Relaxed structures from a DFT study of interstitial B inside the layer in free-standing monolayer 2H-WS2

They can include metastable forms and reference structures, such as a clean host or a free molecule. Learned potentials proposed many of the starting structures, and made any amorphous part.

A slab (BS72W36, charge -1), relaxed in r2SCAN+rVV10:
109
Lattice="19.0199 0 0 -9.5099 16.4717 0 0 0 19" pbc="T T F"
S 3.18 1.821 7.944
S 6.345 1.829 7.937
S 9.505 1.829 7.937
S 12.67 1.822 7.943
S 1.582 4.586 7.944
S 4.754 4.574 7.941
S 7.925 4.576 7.938
S 11.096 4.575 7.941
S 14.267 4.588 7.943
S -1.585 4.707 7.858
S 3.172 7.324 7.937
S 6.341 7.32 7.938
S 9.509 7.32 7.938
S 12.678 7.325 7.937
S -3.177 7.356 7.936
S 0.008 7.355 7.936
S -4.748 10.068 7.933
S -1.584 10.076 7.933
S 1.58 10.069 7.934
S 4.752 10.063 7.937
S 7.925 10.068 7.94
S 11.098 10.062 7.937
S -6.31 12.785 7.935
S -3.159 12.805 7.933
S -0.008 12.805 7.933
S 3.143 12.787 7.936
S 6.329 12.809 7.943
S 9.523 12.808 7.943
S -7.806 15.488 7.857
S -4.718 15.544 7.935
S -1.584 15.55 7.933
S 1.55 15.545 7.936
S 4.64 15.491 7.858
S 0.01 1.833 7.978
S 15.839 1.836 7.977
S 7.926 15.549 7.979
B 17.441 0.91 9.496
W 4.763 2.741 9.5
W 7.925 2.746 9.5
W 11.087 2.741 9.5
W 1.597 2.751 9.5
W 14.252 2.753 9.501
W -1.584 3.008 9.5
W -3.156 5.536 9.5
W -0.014 5.536 9.5
W 3.17 5.498 9.5
W 6.341 5.491 9.5
W 9.509 5.491 9.5
W 12.68 5.499 9.5
W 4.756 8.235 9.5
W 7.925 8.236 9.5
W 11.094 8.235 9.5
W -4.76 8.251 9.5
W -1.585 8.259 9.5
W 1.591 8.251 9.5
W -6.328 10.967 9.499
W -3.165 10.982 9.5
W -0.003 10.983 9.5
W 3.159 10.968 9.5
W 6.333 10.977 9.5
W 9.518 10.977 9.499
W -7.875 13.714 9.5
W -4.732 13.713 9.5
W -1.584 13.721 9.5
W 1.564 13.714 9.5
W 4.708 13.716 9.5
W 7.926 13.714 9.5
W -9.274 16.336 9.5
W 6.111 16.339 9.5
W -6.304 16.435 9.5
W 3.136 16.437 9.5
W -3.152 16.468 9.5
W -0.016 16.468 9.5
S 0.009 1.833 11.023
S 15.839 1.835 11.023
S 7.926 15.548 11.022
S 3.18 1.821 11.057
S 6.345 1.829 11.063
S 9.505 1.829 11.063
S 12.67 1.822 11.057
S 1.583 4.587 11.057
S 4.754 4.574 11.059
S 7.925 4.576 11.062
S 11.096 4.575 11.059
S 14.267 4.588 11.057
S -1.585 4.706 11.142
S 3.172 7.324 11.063
S 6.341 7.32 11.062
S 9.509 7.32 11.062
S 12.678 7.325 11.063
S -3.177 7.356 11.064
S 0.008 7.355 11.064
S -4.749 10.068 11.066
S -1.584 10.076 11.067
S 1.58 10.068 11.066
S 4.753 10.062 11.063
S 7.926 10.068 11.059
S 11.098 10.062 11.063
S -6.311 12.785 11.064
S -3.159 12.805 11.067
S -0.008 12.805 11.067
S 3.143 12.787 11.065
S 6.329 12.808 11.056
S 9.523 12.808 11.056
S -7.806 15.488 11.143
S -4.718 15.544 11.064
S -1.584 15.55 11.066
S 1.551 15.545 11.064
S 4.64 15.491 11.142

A slab (BS72W36, charge -1), relaxed in r2SCAN+rVV10:
109
Lattice="19.0199 0 0 -9.5099 16.4717 0 0 0 19" pbc="T T F"
S -7.706 15.49 7.629
S 0.087 1.877 7.849
S 6.411 1.836 7.946
S 3.284 1.897 7.874
S 1.606 4.624 7.909
S 4.805 4.604 7.922
S -0.005 7.326 7.941
S 3.179 7.345 7.926
S 6.36 7.333 7.941
S -4.753 10.067 7.944
S 7.915 10.074 7.949
S 11.093 10.068 7.939
S -6.33 12.809 7.914
S -3.159 12.814 7.947
S -4.669 15.563 7.905
S 9.551 1.825 7.999
S 12.712 1.81 8.047
S 14.282 4.531 8.009
S -1.589 4.563 7.962
S 7.965 4.578 7.962
S 11.124 4.558 7.995
S -3.173 7.316 7.961
S 9.528 7.317 7.955
S 12.693 7.304 7.965
S -1.589 10.07 7.952
S 1.573 10.075 7.954
S 4.742 10.076 7.954
S -0.003 12.815 7.977
S 3.147 12.811 7.999
S 6.301 12.822 8.009
S 9.46 12.837 7.959
S 4.701 15.532 8.046
S -1.557 15.557 7.974
S 1.582 15.552 8.02
S 15.875 1.754 8.124
S 7.849 15.574 8.111
B 0.934 0.331 8.46
W 3.218 0.023 9.398
W 11.08 13.74 9.45
W 6.359 0.007 9.515
W 1.671 2.795 9.457
W 4.815 2.769 9.478
W 7.955 2.754 9.535
W -3.161 5.499 9.54
W 0.007 5.498 9.503
W 3.198 5.511 9.475
W 6.368 5.505 9.505
W 9.53 5.498 9.533
W -4.753 8.247 9.518
W -1.585 8.241 9.512
W 1.585 8.238 9.5
W 4.762 8.238 9.501
W 7.938 8.243 9.51
W 11.106 8.242 9.512
W -6.34 10.998 9.492
W -3.178 10.986 9.51
W -0.014 10.977 9.525
W 3.15 10.964 9.534
W 6.323 10.964 9.529
W 9.507 10.985 9.503
W -4.756 13.746 9.484
W -1.593 13.726 9.532
W 11.114 2.741 9.578
W 14.283 2.733 9.614
W -1.51 2.808 9.602
W 12.7 5.489 9.551
W 1.56 13.71 9.567
W 4.699 13.702 9.597
W 7.888 13.693 9.591
W 3.135 16.45 9.616
W -0.007 16.467 9.565
W 6.23 16.327 9.698
W 18.484 0.219 9.919
S -8.021 15.631 10.939
S 3.209 1.832 10.998
S 1.636 4.604 11.037
S -6.368 12.854 11.031
S -4.791 15.58 11.04
S 6.353 1.842 11.077
S 9.509 1.835 11.124
S -1.569 4.639 11.122
S 4.775 4.588 11.05
S 7.937 4.593 11.088
S 11.106 4.594 11.114
S 14.286 4.596 11.129
S -3.168 7.344 11.084
S 0.009 7.323 11.065
S 3.179 7.32 11.054
S 6.351 7.329 11.067
S 9.522 7.338 11.08
S 12.688 7.34 11.088
S 1.566 10.043 11.084
S 4.744 10.039 11.085
S -4.769 10.088 11.07
S -1.601 10.064 11.079
S 7.936 10.064 11.075
S 11.102 10.082 11.061
S 6.302 12.739 11.13
S -3.202 12.82 11.071
S -0.035 12.79 11.108
S 3.121 12.758 11.134
S 9.554 12.805 11.064
S 1.532 15.531 11.149
S -1.611 15.55 11.104
S 12.679 1.833 11.166
S 15.883 1.819 11.172
S 0.114 2.06 11.21
S 4.628 15.478 11.231
S 7.751 15.348 11.371

A slab (BS72W36, charge -1), relaxed in r2SCAN+rVV10:
109
Lattice="19.0199 0 0 -9.5099 16.4717 0 0 0 19" pbc="T T F"
S 0.061 2.008 7.607
S -7.742 15.521 7.609
S 3.206 1.851 7.937
S 6.358 1.836 7.96
S 9.526 1.83 7.981
S 12.7 1.812 8.01
S -1.575 4.548 7.961
S 14.274 4.547 7.974
S 1.607 4.589 7.956
S 4.769 4.587 7.96
S 7.935 4.581 7.972
S 11.103 4.569 7.976
S -3.166 7.314 7.95
S 0.007 7.321 7.95
S 3.179 7.333 7.966
S 6.348 7.334 7.981
S 9.51 7.33 7.976
S 12.68 7.32 7.961
S -4.758 10.072 7.95
S -1.58 10.068 7.956
S 1.592 10.073 7.977
S 4.758 10.08 8.001
S 7.919 10.091 8.01
S 11.076 10.086 7.974
S -6.358 12.833 7.96
S -3.166 12.816 7.95
S 0.01 12.813 7.977
S 3.183 12.819 8.022
S -4.732 15.568 7.955
S -1.569 15.557 7.966
S 1.599 15.552 8.002
S 15.87 1.763 8.054
S 6.349 12.84 8.078
S 9.462 12.861 8.053
S 4.785 15.549 8.078
B 0.675 0.392 8.222
S 8.008 15.605 8.296
W 6.352 0.004 9.521
W 9.509 -0.001 9.545
W -1.515 2.714 9.537
W 1.55 2.736 9.495
W 7.933 2.748 9.534
W 4.769 2.753 9.514
W -3.161 5.486 9.517
W 0.01 5.489 9.509
W 3.18 5.498 9.521
W 6.347 5.495 9.534
W 9.519 5.495 9.536
W 12.691 5.491 9.529
W -4.749 8.239 9.513
W -1.582 8.232 9.512
W 1.583 8.233 9.527
W 4.755 8.235 9.545
W 7.931 8.242 9.55
W 11.101 8.244 9.529
W -6.339 10.991 9.517
W -3.171 10.984 9.512
W -0.005 10.977 9.532
W -4.751 13.735 9.509
W -1.588 13.725 9.527
W -7.916 13.798 9.537
W -6.365 16.446 9.494
W 11.104 2.746 9.55
W 14.28 2.742 9.569
W 3.161 10.974 9.564
W 6.328 10.973 9.589
W 9.515 10.994 9.569
W 1.575 13.721 9.564
W 4.734 13.714 9.63
W 3.157 16.464 9.59
W 7.894 13.706 9.704
W 6.307 16.453 9.705
W 9.441 16.436 10.115
S 3.163 1.825 11.046
S 6.337 1.832 11.086
S 9.508 1.835 11.105
S 12.679 1.844 11.129
S -1.572 4.573 11.072
S 1.595 4.566 11.063
S 4.756 4.571 11.086
S 7.932 4.579 11.096
S 11.106 4.586 11.099
S 14.279 4.592 11.098
S -3.164 7.319 11.075
S -0.004 7.311 11.079
S 3.163 7.314 11.095
S 6.344 7.316 11.104
S 9.525 7.324 11.099
S 12.693 7.328 11.083
S 1.564 10.05 11.104
S 4.736 10.04 11.129
S -4.753 10.071 11.074
S -1.597 10.059 11.08
S 7.937 10.057 11.129
S 11.117 10.069 11.098
S -6.335 12.823 11.073
S -3.181 12.812 11.079
S -0.024 12.8 11.104
S -4.758 15.569 11.062
S -1.595 15.553 11.095
S 1.553 15.552 11.129
S 15.872 1.883 11.159
S 0.027 1.978 11.245
S 6.289 12.748 11.204
S 3.126 12.786 11.151
S 9.567 12.803 11.158
S -7.785 15.506 11.24
S 4.675 15.543 11.205
S 7.713 15.432 11.393

A slab (BS72W36, charge -1, net moment 2 μB), relaxed in r2SCAN+rVV10:
109
Lattice="19.0199 0 0 -9.5099 16.4717 0 0 0 19" pbc="T T F"
S 0.092 1.988 7.599
S -7.742 15.556 7.598
S 6.403 1.847 7.847
S 3.285 1.896 7.785
S 1.623 4.63 7.824
S 4.801 4.621 7.848
S -4.688 15.562 7.824
S 9.547 1.834 7.888
S 12.705 1.809 7.929
S -1.582 4.538 7.869
S 14.276 4.54 7.899
S 7.959 4.594 7.878
S 11.116 4.574 7.894
S -3.169 7.31 7.866
S 0.001 7.321 7.856
S 3.185 7.346 7.864
S 6.362 7.349 7.888
S 9.52 7.339 7.894
S 12.682 7.321 7.882
S -4.763 10.071 7.866
S -1.588 10.064 7.863
S 1.584 10.07 7.882
S 4.752 10.078 7.909
S 7.92 10.097 7.929
S 11.07 10.093 7.899
S -6.369 12.831 7.868
S -3.168 12.811 7.856
S 0.004 12.807 7.882
S 3.167 12.809 7.929
S 1.594 15.547 7.909
S -1.555 15.556 7.864
S 15.866 1.743 7.984
S 6.322 12.822 7.995
S 9.443 12.868 7.983
S 4.756 15.535 7.996
S 7.916 15.551 8.175
B 0.801 0.461 8.276
W 3.24 0.047 9.345
W 1.661 2.781 9.345
W 6.366 0.008 9.409
W 4.811 2.776 9.389
W 7.955 2.758 9.435
W -3.156 5.481 9.434
W 0.016 5.481 9.406
W 3.191 5.508 9.409
W 6.367 5.509 9.435
W -4.748 8.239 9.431
W -1.584 8.23 9.422
W 1.583 8.231 9.429
W -6.34 10.997 9.434
W -3.174 10.983 9.422
W -0.013 10.973 9.439
W -4.754 13.743 9.406
W -1.589 13.726 9.429
W 9.512 0 9.45
W -1.53 2.72 9.457
W 11.113 2.749 9.466
W 14.281 2.732 9.495
W 9.531 5.502 9.45
W 12.698 5.492 9.451
W 4.756 8.236 9.45
W 7.938 8.249 9.466
W 11.106 8.249 9.451
W 3.149 10.966 9.473
W 6.313 10.96 9.505
W 9.507 11.001 9.495
W 1.562 13.715 9.473
W 4.705 13.697 9.547
W -7.919 13.785 9.456
W 3.139 16.458 9.506
W 7.846 13.693 9.637
W 6.272 16.419 9.637
W 9.26 16.329 10
S 3.207 1.85 10.915
S 6.358 1.843 10.978
S 9.514 1.836 11.013
S 0.076 1.935 11.05
S -1.559 4.568 10.985
S 1.617 4.568 10.951
S 4.776 4.584 10.978
S 7.942 4.585 11.003
S 11.112 4.588 11.017
S 14.286 4.589 11.019
S -3.16 7.318 10.99
S 0 7.302 10.979
S 3.165 7.309 10.993
S 6.348 7.321 11.013
S 9.53 7.328 11.017
S 12.698 7.33 11.004
S 1.554 10.041 11.01
S 4.72 10.029 11.042
S -4.752 10.076 10.99
S -1.6 10.056 10.99
S 11.118 10.077 11.018
S -6.332 12.837 10.984
S -3.186 12.82 10.979
S -0.036 12.796 11.01
S 1.536 15.544 11.042
S -7.796 15.57 11.049
S -4.745 15.586 10.951
S -1.597 15.557 10.993
S 12.675 1.838 11.051
S 15.878 1.871 11.08
S 7.931 10.057 11.051
S 6.249 12.721 11.127
S 3.101 12.771 11.065
S 9.56 12.814 11.079
S 4.632 15.521 11.128
S 7.593 15.363 11.402

A slab (BS72W36, charge -1), relaxed in HSE06:
109
Lattice="18.9535 0 0 -9.4768 16.4142 0 0 0 19" pbc="T T F"
S 3.169 1.813 7.948
S 6.323 1.822 7.941
S 9.472 1.822 7.941
S 12.626 1.814 7.948
S 1.577 4.57 7.948
S 4.737 4.557 7.945
S 7.897 4.559 7.942
S 11.057 4.558 7.945
S 14.218 4.571 7.948
S -1.58 4.697 7.864
S -3.166 7.332 7.94
S 0.008 7.332 7.94
S 3.161 7.298 7.941
S 6.319 7.293 7.942
S 9.476 7.294 7.942
S 12.634 7.299 7.941
S -4.732 10.033 7.937
S -1.579 10.041 7.937
S 1.575 10.033 7.938
S 4.736 10.026 7.941
S 7.897 10.031 7.945
S 11.06 10.026 7.941
S -6.287 12.739 7.939
S 3.13 12.74 7.94
S -3.148 12.759 7.937
S -0.009 12.759 7.937
S 6.306 12.762 7.948
S 9.49 12.761 7.948
S -7.774 15.43 7.864
S 4.619 15.432 7.864
S -4.7 15.488 7.94
S -1.578 15.494 7.937
S 1.543 15.488 7.94
S 0.006 1.824 7.989
S 15.789 1.826 7.988
S 7.899 15.496 7.989
B 17.379 0.909 9.499
W 1.593 2.741 9.5
W 4.747 2.73 9.5
W 7.898 2.735 9.5
W 11.049 2.73 9.5
W 14.201 2.743 9.5
W -1.579 3 9.5
W -3.147 5.521 9.5
W -0.012 5.521 9.5
W 3.159 5.479 9.5
W 6.319 5.47 9.5
W 9.476 5.471 9.5
W 12.636 5.479 9.5
W -4.744 8.222 9.5
W -1.579 8.232 9.5
W 1.585 8.222 9.5
W 4.74 8.205 9.5
W 7.898 8.205 9.5
W 11.055 8.205 9.5
W -6.305 10.928 9.5
W -3.154 10.943 9.5
W -0.003 10.944 9.5
W 3.148 10.929 9.5
W 6.311 10.938 9.5
W 9.485 10.937 9.5
W -7.845 13.661 9.5
W -4.714 13.663 9.5
W -1.578 13.672 9.5
W 1.558 13.664 9.5
W 4.689 13.662 9.5
W 7.898 13.662 9.5
W -9.242 16.278 9.5
W 6.089 16.28 9.5
W -6.277 16.376 9.5
W -3.14 16.409 9.5
W -0.016 16.409 9.5
W 3.121 16.378 9.5
S 0.005 1.824 11.011
S 15.789 1.826 11.011
S 7.899 15.496 11.011
S 3.169 1.813 11.052
S 6.323 1.822 11.059
S 9.472 1.822 11.059
S 12.626 1.814 11.051
S 1.577 4.57 11.052
S 4.737 4.557 11.054
S 7.897 4.559 11.057
S 11.057 4.558 11.054
S 14.218 4.571 11.051
S -1.58 4.697 11.136
S -3.166 7.332 11.06
S 0.008 7.332 11.06
S 3.161 7.298 11.059
S 6.319 7.293 11.057
S 9.476 7.294 11.057
S 12.634 7.299 11.058
S -4.732 10.032 11.062
S -1.579 10.041 11.063
S 1.574 10.033 11.062
S 4.736 10.026 11.059
S 7.898 10.031 11.055
S 11.06 10.026 11.058
S -6.287 12.739 11.06
S 3.13 12.74 11.06
S -3.148 12.759 11.063
S -0.009 12.759 11.063
S 6.306 12.762 11.052
S 9.49 12.761 11.051
S -7.774 15.43 11.136
S 4.619 15.432 11.135
S -4.699 15.488 11.06
S -1.578 15.494 11.062
S 1.543 15.489 11.06

A slab (BS72W36, charge -2, net moment 1 μB), relaxed in r2SCAN+rVV10:
109
Lattice="19.0199 0 0 -9.5099 16.4717 0 0 0 19" pbc="T T F"
S -7.701 15.494 7.624
S 6.414 1.836 7.946
S 0.087 1.872 7.862
S 3.283 1.901 7.875
S 1.605 4.625 7.906
S 4.804 4.606 7.923
S -0.007 7.326 7.945
S 3.18 7.345 7.926
S 6.361 7.334 7.944
S -4.753 10.068 7.945
S 7.915 10.076 7.95
S 11.093 10.07 7.939
S -6.329 12.808 7.912
S -3.156 12.814 7.949
S -4.665 15.563 7.902
S 9.552 1.826 8.004
S 14.283 4.53 8.015
S -1.589 4.561 7.965
S 7.967 4.578 7.964
S 11.127 4.557 8
S -3.172 7.314 7.963
S 9.528 7.318 7.958
S 12.694 7.304 7.97
S -1.588 10.069 7.953
S 1.573 10.075 7.956
S 4.741 10.078 7.956
S -0.001 12.816 7.979
S 3.147 12.811 8.004
S 6.299 12.822 8.012
S 9.454 12.842 7.963
S -1.555 15.558 7.977
S 1.583 15.553 8.024
S 12.714 1.808 8.055
S 15.877 1.753 8.13
S 4.701 15.532 8.051
S 7.845 15.572 8.115
B 0.942 0.327 8.471
W 3.224 0.02 9.393
W -7.933 13.745 9.444
W 6.359 0.008 9.513
W 1.671 2.804 9.459
W 4.821 2.769 9.476
W 7.953 2.756 9.535
W -3.16 5.5 9.542
W 0.011 5.494 9.503
W 3.193 5.512 9.473
W 6.37 5.504 9.504
W 9.53 5.498 9.534
W -4.749 8.248 9.518
W -1.589 8.242 9.512
W 1.588 8.238 9.499
W 4.76 8.24 9.5
W 7.939 8.245 9.509
W 11.104 8.247 9.512
W -6.342 10.998 9.49
W -3.176 10.984 9.509
W -0.014 10.977 9.526
W 3.151 10.964 9.534
W 6.321 10.964 9.529
W 9.508 10.986 9.501
W -4.758 13.748 9.48
W -1.59 13.726 9.532
W 11.116 2.741 9.581
W 14.285 2.733 9.618
W -1.503 2.808 9.603
W 12.702 5.488 9.553
W 1.558 13.712 9.569
W 4.701 13.701 9.601
W 7.875 13.698 9.595
W 3.136 16.446 9.619
W -0.005 16.467 9.567
W 6.228 16.324 9.702
W 18.484 0.209 9.919
S -8.017 15.633 10.934
S 3.211 1.831 10.992
S 1.638 4.607 11.038
S 4.774 4.59 11.045
S -6.368 12.855 11.025
S -4.79 15.58 11.037
S 6.354 1.841 11.075
S 9.507 1.837 11.123
S -1.567 4.638 11.122
S 7.937 4.594 11.086
S 11.107 4.594 11.115
S 14.288 4.596 11.13
S -3.167 7.344 11.084
S 0.008 7.324 11.061
S 3.18 7.319 11.051
S 6.351 7.33 11.063
S 9.522 7.34 11.077
S 12.687 7.342 11.085
S 1.567 10.042 11.082
S 4.743 10.039 11.083
S -4.77 10.09 11.067
S -1.601 10.065 11.078
S 7.937 10.066 11.072
S 11.102 10.086 11.059
S 6.3 12.736 11.132
S -3.201 12.821 11.066
S -0.035 12.79 11.106
S 3.12 12.756 11.133
S 9.553 12.81 11.058
S -1.612 15.551 11.102
S 12.681 1.831 11.167
S 15.89 1.818 11.173
S 0.12 2.054 11.205
S 1.531 15.531 11.151
S 4.627 15.477 11.234
S 7.745 15.349 11.376

A slab (BS72W36, charge -2, net moment 1 μB), relaxed in r2SCAN+rVV10:
109
Lattice="19.0199 0 0 -9.5099 16.4717 0 0 0 19" pbc="T T F"
S 8.319 15.294 7.61
S -7.661 15.461 7.913
S -0.077 1.837 8.021
S 3.193 1.821 8.035
S 1.566 4.567 8.044
S -6.231 12.748 8.042
S 9.649 12.696 7.964
S 6.296 12.839 8.024
S 6.358 1.83 8.1
S 15.693 1.95 8.146
S -1.633 4.601 8.086
S 4.755 4.576 8.072
S 7.924 4.579 8.118
S -3.177 7.327 8.11
S -0.008 7.326 8.073
S 3.165 7.319 8.061
S 6.34 7.321 8.076
S 9.514 7.318 8.108
S 12.678 7.331 8.123
S -4.715 10.044 8.094
S 11.14 10.03 8.075
S -1.57 10.063 8.091
S 1.584 10.072 8.073
S 4.749 10.071 8.053
S 7.939 10.057 8.051
S -3.116 12.793 8.089
S 0.013 12.818 8.106
S 3.154 12.84 8.092
S -4.654 15.53 8.065
S -1.558 15.556 8.116
S 1.554 15.579 8.138
S 9.505 1.845 8.154
S 12.629 1.859 8.211
S 11.078 4.587 8.159
S 14.209 4.634 8.151
S 4.694 15.624 8.168
B 7.671 16.326 8.901
W -9.269 16.3 9.407
W 8.045 13.633 9.459
W 1.565 2.71 9.568
W 4.743 2.74 9.628
W -0.008 5.49 9.624
W 3.154 5.481 9.617
W 6.322 5.501 9.649
W 1.587 8.234 9.628
W 4.751 8.242 9.623
W 7.918 8.251 9.638
W -6.3 10.96 9.641
W 3.173 10.987 9.628
W 6.347 10.999 9.591
W 9.554 10.971 9.605
W -7.824 13.688 9.554
W -4.701 13.703 9.637
W 4.727 13.762 9.648
W -6.263 16.44 9.591
W 9.484 0.005 9.708
W 7.904 2.755 9.688
W 11.051 2.774 9.74
W 17.311 2.798 9.659
W -3.185 5.525 9.689
W 9.487 5.511 9.692
W 12.647 5.546 9.717
W -4.747 8.248 9.679
W -1.576 8.24 9.654
W 11.098 8.249 9.671
W -3.143 10.974 9.66
W 0.011 10.976 9.653
W -1.57 13.719 9.673
W 1.574 13.732 9.682
W -3.147 16.465 9.664
W 14.211 2.868 9.767
W 3.084 16.449 9.753
W 15.456 0.292 9.877
S 7.909 15.588 10.876
S -0.041 1.696 11.049
S 9.559 12.829 11.121
S 6.415 12.862 11.107
S -7.854 15.499 11.144
S 3.137 1.807 11.153
S 6.302 1.833 11.223
S 1.567 4.52 11.157
S -1.567 4.605 11.218
S 4.724 4.572 11.191
S 7.884 4.598 11.238
S -3.152 7.35 11.241
S 0.019 7.311 11.195
S 3.167 7.312 11.182
S 6.323 7.342 11.197
S 9.485 7.36 11.229
S -4.732 10.076 11.23
S -1.561 10.06 11.222
S 1.606 10.056 11.197
S 4.778 10.086 11.173
S 7.928 10.103 11.169
S 11.105 10.09 11.209
S -6.306 12.799 11.181
S -3.15 12.797 11.227
S 0.007 12.79 11.234
S 3.182 12.792 11.208
S -4.733 15.538 11.201
S 9.459 1.841 11.277
S 12.618 1.858 11.306
S 11.055 4.622 11.281
S 14.231 4.697 11.301
S 12.669 7.377 11.259
S -1.603 15.543 11.251
S 1.51 15.531 11.291
S 15.804 2.059 11.39
S 4.618 15.482 11.376

A slab (BS72W36, charge -2, net moment 1 μB), relaxed in r2SCAN+rVV10:
109
Lattice="19.0199 0 0 -9.5099 16.4717 0 0 0 19" pbc="T T F"
S -1.589 4.703 7.849
S -7.812 15.488 7.845
S 3.176 1.817 7.949
S 6.344 1.829 7.936
S 9.507 1.83 7.94
S 12.671 1.822 7.942
S 1.578 4.584 7.948
S 4.75 4.572 7.943
S 7.923 4.576 7.941
S 11.094 4.573 7.941
S 14.269 4.588 7.946
S 3.172 7.324 7.936
S 6.34 7.319 7.941
S 9.508 7.32 7.939
S 12.676 7.323 7.939
S -3.177 7.354 7.936
S 0.009 7.355 7.939
S -4.752 10.067 7.937
S -1.585 10.075 7.935
S 1.578 10.068 7.933
S 4.753 10.063 7.939
S 7.922 10.067 7.941
S 11.096 10.061 7.938
S -6.312 12.786 7.936
S -3.16 12.805 7.935
S -0.007 12.806 7.934
S 3.145 12.787 7.939
S 6.33 12.809 7.943
S 9.525 12.81 7.947
S -4.719 15.545 7.938
S -1.586 15.549 7.933
S 1.552 15.545 7.938
S 4.644 15.494 7.861
S 0.007 1.831 7.972
S 15.841 1.84 7.978
S 7.931 15.546 7.979
W 6.36 0.002 9.5
B 17.449 0.916 9.499
W 1.588 2.746 9.5
W 4.767 2.738 9.5
W 7.921 2.742 9.5
W 11.093 2.74 9.5
W 14.247 2.752 9.5
W -1.577 3.013 9.5
W -3.149 5.536 9.5
W -0.029 5.528 9.5
W 3.169 5.503 9.5
W 6.335 5.487 9.5
W 9.511 5.492 9.5
W 12.675 5.495 9.5
W -4.758 8.246 9.5
W 4.751 8.234 9.5
W 7.927 8.237 9.5
W 11.092 8.234 9.5
W -1.587 8.256 9.5
W 1.598 8.252 9.5
W -6.333 10.972 9.5
W -3.169 10.98 9.5
W -0.001 10.984 9.5
W 3.154 10.965 9.5
W 6.334 10.982 9.5
W 9.513 10.972 9.5
W -7.87 13.724 9.5
W -4.737 13.713 9.5
W -1.581 13.723 9.5
W 1.565 13.714 9.5
W 4.715 13.716 9.5
W 7.923 13.711 9.5
W -9.268 16.338 9.5
W 6.117 16.341 9.5
W -6.32 16.423 9.5
W 3.139 16.443 9.5
W -0.02 16.464 9.5
S 0.007 1.831 11.028
S 15.841 1.839 11.021
S 7.931 15.546 11.021
S 3.176 1.817 11.052
S 6.344 1.829 11.064
S 9.507 1.83 11.061
S 12.671 1.822 11.058
S 1.578 4.584 11.052
S 4.75 4.572 11.057
S 7.924 4.576 11.059
S 11.094 4.573 11.059
S 14.269 4.587 11.054
S 3.172 7.324 11.064
S 6.34 7.319 11.059
S 9.508 7.32 11.061
S 12.676 7.323 11.061
S -3.177 7.354 11.064
S 0.009 7.355 11.061
S -4.752 10.067 11.063
S -1.585 10.075 11.065
S 1.578 10.068 11.067
S 4.753 10.063 11.061
S 7.922 10.067 11.059
S 11.096 10.061 11.062
S -6.312 12.786 11.064
S -3.16 12.805 11.065
S -0.007 12.806 11.067
S 3.145 12.787 11.061
S 6.33 12.809 11.057
S 9.525 12.81 11.053
S -4.719 15.545 11.062
S -1.586 15.549 11.067
S 1.552 15.545 11.061
S 4.644 15.494 11.139
S -1.589 4.703 11.151
S -7.812 15.488 11.155

A slab (BS72W36, net moment 1 μB), relaxed in r2SCAN+rVV10:
109
Lattice="19.0199 0 0 -9.5099 16.4717 0 0 0 19" pbc="T T F"
S 7.327 15.9 7.32
S 15.836 1.924 8.448
S 4.666 15.522 8.448
S 0.018 1.797 8.51
S 3.174 1.821 8.527
S 6.336 1.828 8.523
S 9.498 1.833 8.511
S 12.658 1.843 8.476
S -1.574 4.593 8.489
S 1.591 4.57 8.512
S 4.757 4.572 8.521
S 7.922 4.577 8.52
S 11.086 4.585 8.511
S 14.255 4.602 8.494
S -3.17 7.331 8.509
S 0.004 7.324 8.51
S 3.173 7.319 8.515
S 6.344 7.321 8.521
S 9.51 7.326 8.523
S 12.676 7.331 8.518
S -4.756 10.07 8.525
S -1.587 10.067 8.516
S 1.584 10.061 8.51
S 4.763 10.064 8.511
S 7.935 10.068 8.526
S 11.096 10.072 8.531
S -6.341 12.813 8.54
S -3.174 12.811 8.525
S -0.009 12.806 8.509
S 3.16 12.793 8.488
S 6.377 12.813 8.51
S 9.52 12.822 8.533
S -7.928 15.543 8.533
S -4.759 15.552 8.531
S -1.595 15.555 8.518
S 1.558 15.552 8.494
B 8.157 15.423 8.706
W 6.366 16.456 9.888
W 12.664 0.007 10.036
W -1.577 2.748 10.03
W 14.251 2.755 10.036
W 4.756 13.718 10.03
W 6.339 -0.001 10.088
W 9.505 0 10.072
W 1.585 2.743 10.08
W 4.754 2.744 10.087
W 7.923 2.746 10.082
W 11.092 2.747 10.064
W -3.167 5.493 10.059
W 0.003 5.49 10.068
W 3.17 5.49 10.078
W 6.339 5.491 10.084
W 9.508 5.492 10.082
W 12.677 5.495 10.072
W -4.753 8.236 10.081
W -1.582 8.235 10.075
W 1.587 8.235 10.075
W 4.756 8.236 10.078
W 7.926 8.237 10.087
W 11.095 8.237 10.088
W -6.336 10.978 10.096
W -3.167 10.98 10.086
W 0.002 10.979 10.075
W 3.172 10.979 10.068
W 6.342 10.983 10.079
W 9.514 10.984 10.097
W -7.922 13.725 10.11
W -4.751 13.725 10.096
W -1.584 13.725 10.081
W 1.585 13.723 10.059
W 7.951 13.715 10.11
W -9.487 16.455 10.11
W -6.34 16.467 10.097
S 15.852 1.776 11.533
S 4.803 15.581 11.533
S -0.018 1.845 11.636
S 3.166 1.834 11.65
S 6.341 1.831 11.649
S 9.515 1.83 11.636
S 12.691 1.824 11.611
S -1.588 4.561 11.616
S 1.582 4.577 11.638
S 4.753 4.578 11.646
S 7.925 4.576 11.646
S 11.098 4.571 11.636
S 14.271 4.564 11.618
S -3.165 7.312 11.635
S 0.001 7.316 11.636
S 3.17 7.321 11.64
S 6.337 7.322 11.646
S 9.51 7.319 11.649
S 12.683 7.316 11.644
S -1.578 10.062 11.642
S 1.59 10.067 11.636
S 4.753 10.069 11.638
S 7.92 10.068 11.649
S 0.01 12.812 11.635
S 3.181 12.822 11.616
S 6.318 12.82 11.636
S -1.579 15.556 11.644
S 1.598 15.557 11.619
S 7.881 15.582 11.599
S -4.748 10.059 11.651
S 11.097 10.061 11.657
S -6.33 12.806 11.663
S -3.16 12.808 11.651
S 9.52 12.805 11.679
S -7.914 15.551 11.68
S -4.749 15.557 11.657
